Relaxed surfaces of CuSc6N4 (I4/mmm)

Miller indices refer to the conventional cell with roughly a = 3.2 Å, c = 28.9 Å. A slab's termination, or an adsorbate's site, needn't be the most stable one. Unless it was free, the lattice is the bulk crystal's, which may come from another functional.

A (001) slab (1 Cu, 4 N and 6 Sc atoms, net moment 0.7 μB), relaxed in r2SCAN with the first 4 atoms held:
11
Lattice="3.2003 0 0 0 3.2003 0 0 0 27.1641" pbc="T T F"
N 0 0 12.824
Sc 1.6 1.6 12.999
N 1.6 1.6 15.136
Sc 0 0 15.172
Sc 0 0 7.508
Cu 1.6 1.6 9.109
Sc 0 0 10.646
N 0 0 17.388
Sc 1.6 1.6 17.403
Sc 0 0 19.567
N 1.6 1.6 19.58

A (110) slab (5 Cu, 20 N and 30 Sc atoms, net moment 2.8 μB), relaxed in r2SCAN:
55
Lattice="4.5259 0 0 -2.2629 14.4461 0 0 0 23.9517" pbc="T T F"
Sc 2.263 1.713 7.26
Sc 0 12.734 7.26
N 2.263 3.783 7.475
Sc 0 4.013 7.546
N 0 6.101 7.509
N 2.263 8.345 7.509
Sc 2.263 10.433 7.546
N 0 10.664 7.475
Cu 0 0 7.583
Sc 2.263 6.143 7.564
Sc 0 8.303 7.564
Cu 2.263 0 9.383
Sc 0 1.572 9.681
N 0 3.793 9.685
Sc 2.263 3.921 9.735
N 2.263 6.085 9.71
N 0 8.361 9.71
Sc 0 10.525 9.735
N 2.263 10.653 9.685
Sc 2.263 12.874 9.681
Sc 0 6.122 9.764
Sc 2.263 8.324 9.764
Cu 0 0 11.976
Sc 2.263 1.553 11.976
N 2.263 3.757 11.976
Sc 0 3.92 11.976
N 0 6.08 11.976
Sc 2.263 6.11 11.976
Sc 0 8.336 11.976
N 2.263 8.366 11.976
Sc 2.263 10.526 11.976
N 0 10.689 11.976
Sc 0 12.893 11.976
Sc 2.263 3.921 14.217
Sc 0 6.122 14.188
N 2.263 6.085 14.242
Sc 2.263 8.324 14.188
N 0 8.361 14.242
Sc 0 10.525 14.217
Sc 0 1.572 14.27
N 0 3.793 14.267
N 2.263 10.653 14.267
Sc 2.263 12.874 14.27
Cu 2.263 0 14.569
Cu 0 0 16.368
Sc 0 4.013 16.405
N 0 6.101 16.443
Sc 2.263 6.143 16.387
Sc 0 8.303 16.387
N 2.263 8.345 16.443
Sc 2.263 10.433 16.405
N 2.263 3.783 16.477
N 0 10.664 16.477
Sc 2.263 1.713 16.692
Sc 0 12.734 16.692

A (112) slab (5 Cu, 20 N and 30 Sc atoms, net moment 3.5 μB), relaxed in r2SCAN with the first 20 atoms held:
55
Lattice="4.5259 0 0 0 14.6223 0 0 0 25.8313" pbc="T T F"
N 0 7.905 10.979
Sc 2.263 7.87 10.973
Sc 0 10.017 11.31
N 2.263 10.189 11.337
Sc 2.263 12.345 11.674
Cu 0 13.922 11.921
Sc 2.263 0.877 12.168
N 2.263 3.032 12.506
Sc 0 3.205 12.533
N 0 5.316 12.864
Sc 2.263 5.352 12.869
Sc 0 7.519 13.209
N 2.263 7.555 13.214
Sc 2.263 9.667 13.545
N 0 9.839 13.572
Sc 0 11.995 13.91
Cu 2.263 13.572 14.157
Sc 0 0.526 14.404
N 0 2.682 14.742
Sc 2.263 2.855 14.769
Sc 2.263 1.785 7.536
Cu 0 0.324 7.695
N 2.263 3.767 8.072
Sc 0 3.951 8.172
N 0 6.026 8.444
Sc 2.263 6.053 8.5
Sc 0 8.197 8.83
N 2.263 8.243 8.791
N 0 10.511 9.12
Sc 2.263 10.308 9.156
Sc 0 12.635 9.289
Cu 2.263 14.349 9.401
Sc 0 1.228 9.953
N 0 3.424 10.258
Sc 2.263 3.539 10.321
N 2.263 5.674 10.619
Sc 0 5.699 10.674
Sc 0 5.011 15.063
N 2.263 4.966 15.109
Sc 2.263 7.179 15.401
N 0 7.203 15.453
Sc 0 9.341 15.747
N 2.263 9.463 15.806
Sc 2.263 11.651 16.211
Cu 0 13.181 16.349
Sc 2.263 0.239 16.789
Sc 0 2.573 16.914
N 2.263 2.334 16.955
Sc 2.263 4.686 17.242
N 0 4.629 17.279
Sc 0 6.82 17.567
N 2.263 6.844 17.625
Sc 2.263 8.932 17.898
N 0 9.127 18.003
Sc 0 11.103 18.454

A (114) slab (5 Cu, 20 N and 30 Sc atoms, net moment 3.6 μB), relaxed in r2SCAN:
55
Lattice="4.5259 0 0 2.2629 15.1385 0 0 0 26.9022" pbc="T T F"
Sc 2.263 0.549 7.3
N 2.263 2.365 8.129
Sc 4.526 2.509 8.272
Sc 2.263 4.521 8.932
N 4.526 4.509 8.876
Cu 4.526 13.502 9.231
N 2.263 6.633 9.548
Sc 2.263 14.689 9.456
Sc 4.526 6.577 9.581
N 4.526 1.615 10.244
Sc 2.263 8.609 10.195
N 4.526 8.848 10.199
Sc 2.263 1.719 10.326
Sc 4.526 10.932 10.572
N 2.263 3.798 10.958
Sc 4.526 3.817 11.016
Cu 2.263 12.476 11.22
N 4.526 5.974 11.645
Sc 2.263 5.92 11.681
Sc 4.526 13.93 11.765
Sc 4.526 8.03 12.309
N 2.263 8.179 12.311
N 2.263 0.889 12.409
Sc 4.526 1.031 12.444
Sc 2.263 10.293 12.931
Sc 2.263 3.123 13.115
N 4.526 3.091 13.105
Cu 4.526 11.756 13.451
N 2.263 5.282 13.797
Sc 4.526 5.251 13.787
Sc 2.263 13.219 13.972
Sc 2.263 7.342 14.458
N 4.526 7.484 14.493
N 4.526 0.194 14.591
Sc 2.263 0.343 14.594
Sc 4.526 9.581 15.138
Sc 4.526 2.453 15.221
N 2.263 2.399 15.257
Cu 2.263 11.036 15.682
Sc 2.263 4.556 15.886
N 4.526 4.575 15.945
Sc 4.526 12.579 16.33
Sc 4.526 6.654 16.576
N 2.263 6.758 16.659
N 4.526 14.664 16.703
Sc 2.263 14.903 16.707
Sc 2.263 1.796 17.321
N 4.526 1.74 17.355
Sc 2.263 8.822 17.447
Cu 4.526 10.01 17.671
N 2.263 3.864 18.026
Sc 4.526 3.852 17.97
Sc 2.263 5.864 18.631
N 4.526 6.008 18.773
Sc 4.526 7.824 19.602
